Relaxed structures from a DFT study of Ge on S's site in free-standing monolayer 1T-SnS2

They can include metastable forms and reference structures, such as a clean host or a free molecule. Learned potentials proposed many of the starting structures, and made any amorphous part.

A slab (GeS71Sn36, charge -2), relaxed in HSE06:
108
Lattice="21.9573 0 0 -10.9787 19.0156 0 0 0 19" pbc="T T F"
S 1.932 0.997 7.828
S 20.024 0.997 7.83
S 9.154 1.057 7.846
S 12.804 1.057 7.847
S 0 4.343 7.828
S -3.662 10.567 7.841
S 0.001 10.574 7.832
S 3.663 10.568 7.846
S -5.488 13.73 7.842
S -1.83 13.733 7.816
S 1.831 13.733 7.819
S 5.488 13.73 7.848
S -3.651 16.899 7.833
S 0.001 16.904 7.819
S 3.651 16.898 7.837
S 5.515 1.057 7.891
S 16.442 1.056 7.894
S 7.291 4.22 7.902
S 10.978 4.227 7.862
S 14.665 4.22 7.902
S -1.843 7.416 7.889
S 1.843 7.417 7.89
S 5.471 7.374 7.902
S 9.14 7.39 7.872
S 12.816 7.389 7.871
S 16.486 7.373 7.899
S 7.32 10.564 7.862
S 10.978 10.574 7.871
S 14.636 10.563 7.858
S 9.157 13.76 7.903
S 12.798 13.76 7.9
S -7.307 16.88 7.89
S 7.306 16.88 7.894
S 3.609 4.196 8.002
S 18.348 4.196 8.003
S 10.978 16.961 8.003
Sn 10.978 0.001 9.283
Sn 9.145 3.163 9.313
Sn 12.812 3.163 9.313
Sn 7.302 6.329 9.343
Sn 10.978 6.338 9.312
Sn 14.655 6.329 9.341
Sn -5.482 9.508 9.308
Sn -1.827 9.507 9.304
Sn 1.826 9.507 9.306
Sn 5.482 9.508 9.313
Sn 9.148 9.508 9.313
Sn 12.809 9.508 9.31
Sn -7.316 12.683 9.309
Sn -3.661 12.677 9.278
Sn 0 12.676 9.264
Sn 3.66 12.677 9.283
Sn 7.315 12.683 9.314
Sn 10.978 12.697 9.342
Sn -5.488 15.849 9.305
Sn -1.831 15.847 9.265
Sn 1.83 15.847 9.268
Sn 5.488 15.849 9.311
Sn -3.662 19.013 9.307
Sn 3.661 19.013 9.31
Sn 3.646 0.008 9.36
Sn 18.311 0.008 9.364
Sn 0 0.093 9.389
Sn -1.75 3.123 9.389
Sn 1.749 3.123 9.388
Sn 5.472 3.137 9.401
Sn 16.484 3.137 9.402
Sn -3.624 6.34 9.399
Sn 0 6.323 9.36
Sn 3.623 6.34 9.401
Sn -9.13 15.877 9.4
Sn 9.129 15.877 9.403
S -5.485 11.623 10.745
S -1.83 11.643 10.729
S 1.828 11.643 10.731
S -3.64 14.778 10.729
S -0.001 14.789 10.713
S 3.639 14.779 10.734
S -1.811 17.947 10.732
S 1.809 17.947 10.734
S 7.383 2.104 10.786
S 10.978 2.108 10.75
S 14.574 2.105 10.787
S 5.509 5.293 10.82
S 9.162 5.284 10.767
S 12.795 5.285 10.767
S 16.448 5.294 10.819
S -3.685 8.511 10.782
S -0.001 8.514 10.762
S 3.683 8.511 10.785
S 7.328 8.462 10.768
S 10.979 8.452 10.761
S 14.63 8.462 10.764
S 5.484 11.623 10.751
S 9.144 11.608 10.768
S 12.814 11.608 10.765
S -7.28 14.738 10.783
S 7.28 14.738 10.788
S 10.979 14.767 10.82
S -5.435 17.927 10.763
S 5.435 17.928 10.767
S 3.802 2.036 10.873
S 18.155 2.037 10.875
S -1.835 5.445 10.872
S 1.834 5.444 10.873
S -9.011 17.873 10.873
S 9.011 17.874 10.876
Ge 0 2.113 11.184

A slab (GeS71Sn36, charge +2), relaxed in rev-vdW-DF2:
108
Lattice="22.0974 0 0 -11.0487 19.1369 0 0 0 19" pbc="T T F"
S 2.076 1.221 7.315
S 10.926 16.588 7.55
S 5.663 1.156 7.749
S 3.832 4.428 7.743
S -7.4 16.997 7.762
S 7.48 4.323 7.931
S 12.9 13.669 7.875
S -3.671 17.034 7.94
S 9.284 1.101 8.013
S 5.562 7.516 8.003
S 11.063 10.585 8.039
S -5.523 13.806 7.972
S -1.849 13.842 8.049
S 11.154 4.263 8.127
S 1.798 7.469 8.086
S 9.27 7.457 8.055
S -3.681 10.614 8.119
S 14.766 10.565 8.078
S -0.036 10.654 8.093
S 3.684 10.672 8.065
S 7.378 10.654 8.065
S 9.151 13.83 8.066
S 1.836 13.868 8.095
S 5.523 13.885 8.14
S 0.023 17.05 8.088
Sn -10.684 18.861 8.137
S 12.974 1.088 8.215
S 12.971 7.4 8.171
S 3.714 17.071 8.233
S -0.156 4.219 8.304
S -1.881 7.408 8.27
S 16.64 7.356 8.303
S 14.883 4.215 8.375
S 7.37 17.171 8.377
S 16.707 1.07 8.509
S 18.639 4.125 8.781
Sn 3.785 0.077 9.025
S 20.594 0.999 8.959
Sn 2.005 3.465 9.065
Sn 12.886 15.812 9.179
Sn 5.602 3.271 9.278
Sn 7.398 0.028 9.398
Sn -5.512 15.955 9.385
Sn 9.245 3.219 9.512
Sn 7.405 6.419 9.485
Sn 3.723 6.509 9.478
Sn 5.535 9.605 9.543
Sn -7.348 12.732 9.47
Sn 11.034 12.703 9.466
Sn -3.683 12.775 9.533
Sn -1.846 15.969 9.513
Sn 11.051 0.022 9.592
Sn 11.081 6.389 9.607
Sn -5.514 9.582 9.646
Sn -1.839 9.604 9.646
Sn 1.838 9.627 9.551
Sn 9.22 9.563 9.551
Sn 12.91 9.554 9.586
Sn 7.335 12.728 9.587
Sn -0.013 12.786 9.561
Sn 3.655 12.773 9.577
Sn 9.119 15.866 9.635
Sn 1.815 15.962 9.622
Sn 12.914 3.205 9.723
Sn 0.011 6.447 9.708
Sn 5.459 15.914 9.733
Sn 14.697 0.011 9.799
Sn 14.76 6.379 9.786
Sn -3.671 6.428 9.924
Sn 16.602 3.191 10.048
Sn 7.217 19.055 10.177
S -9.531 18.264 10.316
S 3.453 2.091 10.575
Sn -1.74 3.38 10.657
S -5.683 18.172 10.744
S -7.443 15.009 10.825
S 7.251 2.144 10.877
S 1.969 5.249 10.937
S 5.51 5.28 10.881
S 11.138 14.952 10.86
S 9.172 5.319 11.017
S 3.711 8.531 11.026
S 7.367 8.503 11.017
S 9.235 11.71 11.024
S -5.557 11.801 11.037
S 12.885 11.763 10.986
S -3.749 14.958 10.962
S -1.937 18.105 10.987
S 10.962 2.132 11.093
S 11.044 8.534 11.067
S 0.081 8.605 11.114
S 1.833 11.727 11.055
S 5.51 11.687 11.063
S -1.855 11.768 11.068
S 3.618 14.834 11.137
S 7.36 14.806 11.145
S -0.057 14.909 11.054
Ge 21.608 0.489 11.24
S 12.845 5.343 11.192
S 14.716 8.583 11.157
S -3.7 8.669 11.214
S 1.744 18.057 11.157
S 14.622 2.109 11.329
S 16.549 5.397 11.415
S 5.346 17.918 11.388
S -1.761 5.81 11.536
S 9.079 17.801 11.497
S 18.19 1.945 11.685

A slab (GeS71Sn36, charge +1, net moment 1 μB), relaxed in r2SCAN+rVV10:
108
Lattice="21.931 0 0 -10.9655 18.9928 0 0 0 19" pbc="T T F"
S 2.228 1.092 7.424
S 10.898 16.407 7.658
S -7.22 16.776 7.882
S 5.666 1.097 7.962
S -5.442 13.642 8.142
S 12.821 13.551 8.061
S -3.57 16.861 8.095
S 9.229 1.065 8.169
S 3.594 4.25 8.163
S 7.328 4.256 8.169
S 10.946 10.519 8.233
S 14.636 10.491 8.249
S -1.791 13.69 8.238
S 0.059 16.883 8.243
Sn -10.475 18.651 8.181
S 12.871 1.066 8.312
S 10.997 4.231 8.262
S 1.793 7.411 8.34
S 5.453 7.39 8.269
S 9.134 7.39 8.257
S 12.806 7.369 8.306
S -3.646 10.522 8.311
S -0.005 10.541 8.332
S 3.652 10.563 8.314
S 7.292 10.554 8.288
S 1.851 13.721 8.3
S 5.487 13.745 8.322
S 9.084 13.729 8.255
S 3.696 16.912 8.349
S 14.669 4.216 8.41
S -0.198 4.359 8.407
S -1.879 7.391 8.448
S 16.456 7.356 8.397
S 7.302 16.994 8.386
S 16.572 1.077 8.507
S 20.541 1.086 8.538
S 18.322 4.189 8.643
Sn -7.189 18.989 9.205
Sn -9.073 15.716 9.319
Sn 1.768 3.167 9.549
Sn -5.432 15.8 9.496
Sn -3.608 18.986 9.549
Sn 5.487 3.159 9.55
Sn -7.294 12.638 9.634
Sn 10.948 12.647 9.638
Sn 10.982 0.001 9.707
Sn 9.134 3.163 9.661
Sn 3.635 6.323 9.741
Sn 7.295 6.327 9.699
Sn 10.945 6.335 9.742
Sn 9.123 9.491 9.733
Sn 12.775 9.499 9.733
Sn -3.641 12.663 9.699
Sn -1.802 15.823 9.656
Sn 9.112 15.87 9.734
Sn 14.615 0.002 9.849
Sn 12.769 3.172 9.789
Sn 14.59 6.348 9.85
Sn -1.831 9.527 9.835
Sn 1.836 9.516 9.799
Sn 5.475 9.489 9.762
Sn 16.429 9.524 9.79
Sn 0.012 12.669 9.756
Sn 3.659 12.664 9.782
Sn 7.304 12.656 9.768
Sn 1.837 15.828 9.765
Sn 5.476 15.817 9.823
Sn 0.012 6.383 9.875
Sn 16.391 3.182 9.999
Sn -3.711 6.427 9.969
Sn 7.256 18.954 10.093
Sn -1.961 3.453 10.365
S -9.358 18.087 10.362
Ge -0.297 1.413 10.655
S 3.663 1.944 10.859
S -5.568 17.938 10.877
S 7.271 2.076 11.046
S -7.338 14.858 10.955
S 11.077 14.874 10.972
S 5.464 5.198 11.122
S 12.783 11.666 11.129
S -3.685 14.813 11.088
S -1.872 17.939 11.106
S 10.909 2.101 11.184
S 1.84 5.177 11.212
S 9.102 5.251 11.165
S 3.664 8.416 11.238
S 7.306 8.421 11.201
S 10.946 8.455 11.203
S 5.491 11.603 11.24
S 9.17 11.628 11.185
S -5.514 11.684 11.181
S -1.839 11.661 11.237
S -0.021 14.791 11.196
S 7.351 14.78 11.241
S 1.783 17.932 11.241
S 9.216 17.977 11.238
S 14.517 2.103 11.338
S 12.735 5.284 11.26
S 0.024 8.491 11.308
S 14.578 8.497 11.257
S -3.71 8.565 11.341
S 1.83 11.627 11.251
S 3.645 14.762 11.26
S 16.382 5.341 11.406
S 5.402 17.876 11.384
S 18.088 2.073 11.55
S -1.868 5.574 11.576

A slab (GeS71Sn36, charge +1, net moment 1 μB), relaxed in rev-vdW-DF2:
108
Lattice="22.0974 0 0 -11.0487 19.1369 0 0 0 19" pbc="T T F"
S 2.274 1.093 7.303
S 10.963 16.494 7.563
S -7.259 16.901 7.803
S 5.741 1.118 7.893
S 12.923 13.632 8.016
Sn -10.553 18.789 8.017
S 9.312 1.07 8.145
S 3.676 4.324 8.111
S 7.405 4.3 8.139
S -5.473 13.728 8.12
S -3.578 16.982 8.06
S 9.216 7.452 8.249
S 11.035 10.592 8.217
S -1.797 13.78 8.236
S 9.145 13.811 8.206
S 0.07 17.005 8.244
S 12.969 1.071 8.324
S 11.094 4.266 8.26
S 12.917 7.42 8.317
S 5.506 7.464 8.26
S -3.668 10.582 8.325
S -0.004 10.608 8.347
S 3.68 10.644 8.323
S 7.351 10.643 8.285
S 14.761 10.554 8.251
S 1.869 13.821 8.313
S 5.534 13.863 8.339
S 14.786 4.243 8.446
S 16.601 7.386 8.436
S 1.795 7.453 8.352
S 3.732 17.046 8.381
S 7.363 17.187 8.449
S 20.693 1.045 8.518
S -0.266 4.347 8.469
S -1.885 7.415 8.485
S 16.677 1.079 8.565
S 18.465 4.177 8.723
Sn 3.822 0.007 9.119
Sn -9.128 15.831 9.246
Sn 1.834 3.213 9.499
Sn 5.544 3.191 9.519
Sn -5.467 15.917 9.47
Sn -3.634 19.129 9.523
Sn -7.338 12.728 9.632
Sn 11.039 12.738 9.621
Sn 9.198 15.955 9.649
Sn 11.055 0.001 9.722
Sn 9.207 3.189 9.661
Sn 3.677 6.38 9.748
Sn 7.36 6.378 9.705
Sn 9.198 9.563 9.743
Sn -3.663 12.747 9.716
Sn -1.816 15.936 9.662
Sn 12.859 3.199 9.823
Sn 11.034 6.385 9.763
Sn -5.53 9.578 9.827
Sn 1.849 9.572 9.829
Sn 5.525 9.564 9.783
Sn 12.88 9.57 9.75
Sn 0.012 12.752 9.785
Sn 3.682 12.752 9.814
Sn 7.363 12.751 9.784
Sn 1.845 15.941 9.799
Sn 14.696 0.008 9.905
Sn 0.013 6.398 9.936
Sn 14.706 6.396 9.899
Sn -1.84 9.577 9.878
Sn 5.51 15.933 9.875
Sn 18.379 6.435 10.041
Sn 16.502 3.219 10.086
Sn 7.227 19.131 10.226
S -9.466 18.23 10.264
Sn -1.935 3.373 10.45
Ge -0.382 1.058 10.727
S 3.734 1.915 10.841
S -5.629 18.08 10.847
S -7.411 14.979 10.94
S 11.157 15.029 10.944
S 7.318 2.089 11.043
S 5.52 5.23 11.136
S 12.878 11.777 11.148
S -3.721 14.925 11.104
S -1.905 18.074 11.123
S 10.975 2.116 11.219
S 1.899 5.215 11.241
S 9.174 5.294 11.192
S 7.376 8.489 11.234
S 11.031 8.529 11.238
S 9.254 11.734 11.205
S -5.556 11.774 11.215
S -0.031 14.897 11.237
S 12.821 5.33 11.313
S 3.708 8.481 11.277
S 14.685 8.574 11.311
S -1.854 11.743 11.283
S 1.845 11.705 11.3
S 5.547 11.704 11.284
S 3.67 14.861 11.319
S 7.459 14.93 11.261
S 1.772 18.062 11.296
S 14.589 2.12 11.412
S 0.035 8.541 11.369
S -3.731 8.615 11.408
S 9.296 18.249 11.357
S 16.491 5.396 11.499
S 5.404 17.979 11.488
S 18.129 2.079 11.697
S -1.862 5.57 11.653

A slab (GeS71Sn36), relaxed in r2SCAN+rVV10:
108
Lattice="21.931 0 0 -10.9655 18.9928 0 0 0 19" pbc="T T F"
S 3.828 4.296 7.526
S 18.216 4.385 7.496
S 1.891 1.049 7.615
S 20.021 1.018 7.553
S 0.026 4.12 7.604
S 5.496 1.042 7.731
S 7.362 4.224 7.724
S -1.832 7.397 7.661
S 1.845 7.375 7.662
S 5.528 7.413 7.703
S 16.395 7.427 7.723
S 3.663 10.545 7.737
S -3.671 10.563 7.717
S 0.012 10.553 7.713
S -5.484 13.717 7.75
S -1.826 13.712 7.738
S -7.306 16.868 7.748
S -3.653 16.873 7.749
S 16.426 0.932 7.773
S 9.14 1.048 7.763
S 12.776 1.059 7.792
S 10.988 4.222 7.801
S 9.167 7.394 7.763
S 12.796 7.378 7.792
S 7.331 10.564 7.759
S 10.974 10.562 7.772
S 14.611 10.581 7.753
S 1.826 13.699 7.754
S 5.48 13.709 7.777
S 9.159 13.71 7.778
S 12.782 13.759 7.787
S 7.314 16.808 7.786
S -0.014 16.877 7.755
S 3.64 16.859 7.785
S 10.943 16.96 7.841
S 14.603 4.208 7.858
Sn 19.896 3.231 8.751
Sn 2.058 3.255 8.827
Sn 0.053 0.139 9.072
Sn -0.012 6.336 9.097
Sn 3.694 6.372 9.12
Sn 18.236 6.354 9.133
Sn 5.555 3.159 9.153
Sn 9.159 3.163 9.238
Sn 7.341 6.34 9.198
Sn -5.486 9.503 9.202
Sn -1.825 9.496 9.158
Sn 1.825 9.494 9.176
Sn 5.497 9.506 9.205
Sn 9.151 9.5 9.236
Sn 12.798 9.504 9.238
Sn -7.303 12.665 9.229
Sn -3.649 12.653 9.2
Sn 0 12.655 9.205
Sn 3.649 12.653 9.226
Sn 7.304 12.656 9.241
Sn -5.466 15.814 9.221
Sn -1.82 15.816 9.214
Sn 1.817 15.815 9.23
Sn 7.265 18.931 9.167
Sn -7.268 18.951 9.215
Sn -3.627 18.976 9.217
Sn 0.004 18.982 9.239
Sn 12.784 3.156 9.304
Sn 10.982 6.332 9.266
Sn 14.622 6.339 9.274
Sn 10.979 12.659 9.25
Sn -9.112 15.842 9.283
Sn 5.451 15.816 9.266
Sn 9.143 15.776 9.263
Sn 3.626 18.984 9.266
Sn 16.396 3.156 9.392
S 3.567 2.162 10.547
S -1.78 5.146 10.468
S 1.822 5.17 10.485
S 5.456 5.262 10.605
S -3.611 8.43 10.628
S 0.022 8.385 10.616
S 3.641 8.402 10.638
S 18.925 1.959 10.718
S 7.275 2.111 10.681
S 10.919 2.101 10.727
S 9.115 5.286 10.702
S 7.3 8.432 10.679
S 10.954 8.454 10.714
S 14.618 8.48 10.698
S -5.462 11.598 10.679
S -1.814 11.587 10.656
S 1.821 11.571 10.671
S 5.471 11.581 10.694
S 9.136 11.605 10.705
S 12.798 11.626 10.708
S -0.01 14.744 10.685
S 3.643 14.736 10.716
S 7.289 14.735 10.723
S -7.281 14.757 10.707
S -3.642 14.758 10.68
S 10.977 14.772 10.726
S -9.036 17.928 10.694
S -1.83 17.923 10.695
S 1.794 17.904 10.712
S 5.436 17.933 10.717
S -5.45 17.95 10.686
S 14.456 2.022 10.815
S 12.782 5.292 10.753
S 16.488 5.5 10.755
S 8.832 17.796 10.91
Ge 20.938 0.771 11.504

A slab (GeS71Sn36), relaxed in rev-vdW-DF2:
108
Lattice="22.0974 0 0 -11.0487 19.1369 0 0 0 19" pbc="T T F"
S 1.857 0.933 7.61
S -0.105 4.563 7.721
S 11.033 16.758 7.691
S 20.2 0.996 7.805
S 3.76 4.319 7.903
S 9.172 13.746 7.932
S 12.903 13.746 7.927
S -7.371 17.004 7.908
S 7.319 16.98 7.914
S 5.521 1.087 7.959
S 9.195 1.062 7.983
S 12.88 1.065 7.995
S 16.546 1.09 7.984
S 7.366 4.262 7.986
S 11.06 4.252 8.004
S 5.507 7.445 8.019
S 9.212 7.434 7.999
S 12.908 7.423 8.033
S 3.662 10.637 8.035
S 7.345 10.605 8.003
S 11.049 10.595 7.986
S 14.741 10.603 8.021
S -5.537 13.817 7.997
S -1.863 13.826 8.021
S 1.817 13.82 8.011
S 5.498 13.795 7.985
S -3.696 17.023 7.981
S -0.023 17.014 7.997
S 3.645 17.013 7.971
S 14.772 4.253 8.061
S 16.593 7.413 8.085
S -1.885 7.494 8.072
S 1.835 7.483 8.074
S -3.694 10.646 8.051
S -0.021 10.648 8.053
S 18.522 4.2 8.215
Sn 1.654 3.197 8.707
Sn 10.964 18.897 8.897
Sn 12.883 15.895 9.332
Sn 3.663 0.013 9.365
Sn 18.402 0.004 9.4
Sn 11.036 12.728 9.433
Sn -5.537 15.95 9.449
Sn 5.496 15.938 9.436
Sn 9.144 15.886 9.358
Sn 7.358 0.003 9.469
Sn 11.044 0.004 9.477
Sn 5.526 3.212 9.465
Sn 9.212 3.187 9.47
Sn 12.9 3.183 9.497
Sn -0.044 6.411 9.52
Sn 3.675 6.405 9.52
Sn 7.371 6.387 9.48
Sn 11.055 6.371 9.497
Sn 12.89 9.55 9.501
Sn 5.51 9.572 9.512
Sn 9.202 9.557 9.485
Sn 16.57 9.565 9.538
Sn 7.341 12.734 9.469
Sn 14.723 12.741 9.477
Sn -3.699 12.765 9.513
Sn -0.017 12.769 9.514
Sn 3.664 12.763 9.498
Sn -1.857 15.954 9.486
Sn 1.826 15.952 9.478
Sn 3.683 19.135 9.47
Sn 16.604 3.175 9.576
Sn -3.672 6.376 9.61
Sn 14.745 6.364 9.555
Sn -1.858 9.588 9.559
Sn 1.829 9.596 9.553
Sn -1.738 3.147 9.799
S 9.309 18.082 10.737
S -9.396 18.236 10.672
S 11.037 14.917 10.843
S 7.359 2.128 10.943
S 9.207 11.702 10.948
S -7.434 14.938 10.912
S 7.376 14.883 10.919
S 5.541 18.036 10.913
S -5.596 18.082 10.907
S 3.827 2.049 11.044
S 11.03 2.12 10.965
S 14.7 2.102 10.987
S 5.522 5.313 10.959
S 9.197 5.309 10.965
S 12.87 5.304 11.001
S 0.007 8.536 11.029
S 3.705 8.52 11.02
S 7.37 8.501 10.978
S 11.036 8.503 10.978
S 14.708 8.514 11.017
S -5.562 11.737 10.998
S -1.86 11.732 11.018
S 1.838 11.732 11.012
S 5.525 11.707 10.984
S 12.865 11.71 10.954
S -3.72 14.911 10.97
S -0.017 14.905 10.979
S 3.677 14.891 10.958
S -1.868 18.083 10.963
S 1.833 18.073 10.96
S 18.285 1.957 11.065
S 16.56 5.309 11.072
S 1.878 5.448 11.131
S -1.817 5.525 11.137
S -3.72 8.556 11.051
Ge 1.615 3.041 11.39

A slab (GeS71Sn36, charge -1, net moment 1 μB), relaxed in rev-vdW-DF2:
108
Lattice="22.0974 0 0 -11.0487 19.1369 0 0 0 19" pbc="T T F"
S 9.21 1.062 7.921
S 12.887 1.062 7.922
S 11.05 4.255 7.929
S 9.205 7.44 7.936
S 12.896 7.44 7.938
S -3.683 10.634 7.921
S 0 10.636 7.917
S 3.683 10.634 7.918
S 7.369 10.631 7.926
S 11.05 10.637 7.938
S 14.73 10.63 7.929
S -5.522 13.82 7.921
S -1.842 13.821 7.903
S 1.841 13.821 7.903
S 5.522 13.819 7.919
S -3.68 17.009 7.918
S -0.001 17.011 7.904
S 3.679 17.009 7.918
S 1.91 1.028 7.976
S 20.184 1.023 7.973
S 5.54 1.064 7.965
S 16.556 1.064 7.966
S 3.672 4.246 8.029
S 18.428 4.244 8.033
S 0.003 4.328 7.978
S 7.355 4.253 7.955
S 14.745 4.253 7.959
S 5.52 7.432 7.954
S 16.58 7.431 7.958
S -1.85 7.454 7.965
S 1.85 7.454 7.964
S 9.214 13.833 7.957
S 12.884 13.833 7.958
S -7.359 16.997 7.966
S 7.358 16.995 7.965
S 11.048 17.026 8.032
Sn 11.049 -0.001 9.396
Sn 9.214 3.185 9.415
Sn 12.884 3.184 9.416
Sn 7.364 6.378 9.436
Sn 11.049 6.38 9.418
Sn 14.735 6.377 9.44
Sn -5.523 9.576 9.415
Sn -1.84 9.574 9.417
Sn 1.841 9.574 9.415
Sn 5.524 9.577 9.411
Sn 9.209 9.569 9.417
Sn 12.89 9.568 9.419
Sn -7.358 12.756 9.415
Sn -3.682 12.758 9.395
Sn 0 12.759 9.386
Sn 3.682 12.758 9.393
Sn 7.359 12.756 9.413
Sn 11.049 12.762 9.439
Sn -5.519 15.946 9.418
Sn -1.841 15.947 9.387
Sn 1.84 15.947 9.386
Sn 5.518 15.945 9.417
Sn -3.678 19.133 9.418
Sn 3.678 19.133 9.419
Sn 3.684 -0.001 9.473
Sn 1.88 3.212 9.509
Sn 5.547 3.171 9.481
Sn 16.552 3.17 9.486
Sn 20.219 3.207 9.511
Sn -3.676 6.406 9.485
Sn 0 6.381 9.473
Sn 3.679 6.407 9.481
Sn -9.18 15.941 9.485
Sn 9.18 15.94 9.485
Sn 7.362 19.134 9.472
Sn 11.046 19.1 9.506
S 7.426 2.124 10.922
S 11.048 2.121 10.893
S 14.671 2.123 10.924
S 5.547 5.329 10.939
S 9.219 5.317 10.903
S 12.878 5.316 10.905
S 16.552 5.328 10.943
S 7.373 8.516 10.902
S 11.049 8.506 10.901
S 14.726 8.516 10.905
S -3.71 8.559 10.922
S 0.001 8.553 10.913
S 3.711 8.559 10.919
S -5.519 11.698 10.893
S -1.841 11.713 10.883
S 1.842 11.713 10.881
S 5.519 11.697 10.89
S 9.202 11.684 10.903
S 12.896 11.684 10.904
S -7.333 14.834 10.923
S 7.332 14.833 10.922
S -3.667 14.876 10.883
S 0 14.884 10.87
S 3.666 14.874 10.882
S 11.048 14.86 10.942
S 5.483 18.049 10.915
S -5.483 18.051 10.914
S -1.826 18.064 10.884
S 1.825 18.064 10.884
S 3.82 2.087 10.994
S 18.277 2.083 10.996
S -1.873 5.455 10.996
S 1.877 5.454 10.993
S -9.103 17.978 10.995
S 9.101 17.977 10.995
Ge 0.002 2.125 11.097

A slab (GeS71Sn36, charge -2), relaxed in rev-vdW-DF2:
108
Lattice="22.0974 0 0 -11.0487 19.1369 0 0 0 19" pbc="T T F"
S 1.951 1 7.795
S 20.147 1 7.793
S 0 4.379 7.794
S 0 10.641 7.841
S -1.844 13.82 7.831
S 1.843 13.82 7.829
S -3.675 17.006 7.843
S 0 17.013 7.831
S 3.675 17.006 7.841
S 5.553 1.067 7.888
S 9.213 1.066 7.859
S 12.884 1.066 7.859
S 16.545 1.067 7.886
S 7.343 4.252 7.911
S 11.049 4.257 7.882
S 14.754 4.253 7.911
S 5.513 7.422 7.91
S 9.201 7.438 7.896
S 12.897 7.438 7.896
S 16.584 7.423 7.912
S -1.859 7.465 7.887
S 1.859 7.464 7.886
S -3.688 10.636 7.859
S 3.688 10.635 7.856
S 7.37 10.629 7.88
S 11.049 10.639 7.896
S 14.728 10.63 7.883
S -5.524 13.815 7.859
S 5.524 13.815 7.856
S 9.219 13.841 7.91
S 12.88 13.841 7.911
S -7.354 16.985 7.888
S 7.355 16.985 7.886
S 3.645 4.23 7.981
S 18.452 4.231 7.981
S 11.049 17.054 7.981
Sn 11.049 0.001 9.33
Sn -1.837 9.567 9.347
Sn 1.838 9.566 9.346
Sn -3.683 12.758 9.33
Sn 0 12.756 9.309
Sn 3.684 12.758 9.327
Sn -1.843 15.949 9.311
Sn 1.843 15.949 9.309
Sn -5.524 15.952 9.349
Sn 5.524 15.952 9.346
Sn -3.687 19.135 9.349
Sn 3.687 19.135 9.347
Sn 3.667 0.009 9.376
Sn 18.43 0.009 9.374
Sn 0 0.087 9.376
Sn -1.766 3.146 9.375
Sn 1.766 3.146 9.376
Sn 5.507 3.159 9.432
Sn 9.204 3.183 9.363
Sn 12.894 3.183 9.363
Sn 16.591 3.159 9.432
Sn -3.648 6.379 9.432
Sn 0 6.361 9.374
Sn 3.648 6.379 9.43
Sn 7.349 6.37 9.392
Sn 11.049 6.378 9.373
Sn 14.748 6.37 9.393
Sn -5.517 9.569 9.363
Sn 5.517 9.568 9.36
Sn 9.207 9.569 9.372
Sn 12.891 9.569 9.373
Sn -7.362 12.765 9.363
Sn 7.362 12.764 9.36
Sn 11.049 12.777 9.392
Sn -9.19 15.978 9.432
Sn 9.19 15.978 9.43
S 11.049 2.118 10.835
S 0.001 8.552 10.83
S -5.517 11.699 10.835
S -1.839 11.715 10.811
S 1.841 11.715 10.809
S 5.517 11.699 10.832
S -3.664 14.876 10.812
S 0.001 14.884 10.791
S 3.665 14.875 10.809
S 5.484 18.05 10.829
S -5.484 18.051 10.832
S -1.824 18.062 10.811
S 1.825 18.062 10.81
S 3.81 2.05 10.924
S 18.287 2.049 10.923
S 7.419 2.122 10.861
S 14.679 2.122 10.86
S 5.535 5.322 10.892
S 9.217 5.316 10.856
S 12.88 5.316 10.856
S 16.563 5.322 10.893
S -1.838 5.465 10.923
S 1.839 5.466 10.923
S 7.37 8.515 10.855
S 11.048 8.506 10.856
S 14.727 8.514 10.857
S -3.705 8.554 10.86
S 3.706 8.554 10.858
S 9.202 11.686 10.854
S 12.895 11.686 10.856
S -7.335 14.84 10.861
S 7.335 14.84 10.858
S 11.048 14.872 10.892
S -9.076 18.002 10.924
S 9.076 18.002 10.923
Ge 0 2.127 11.207
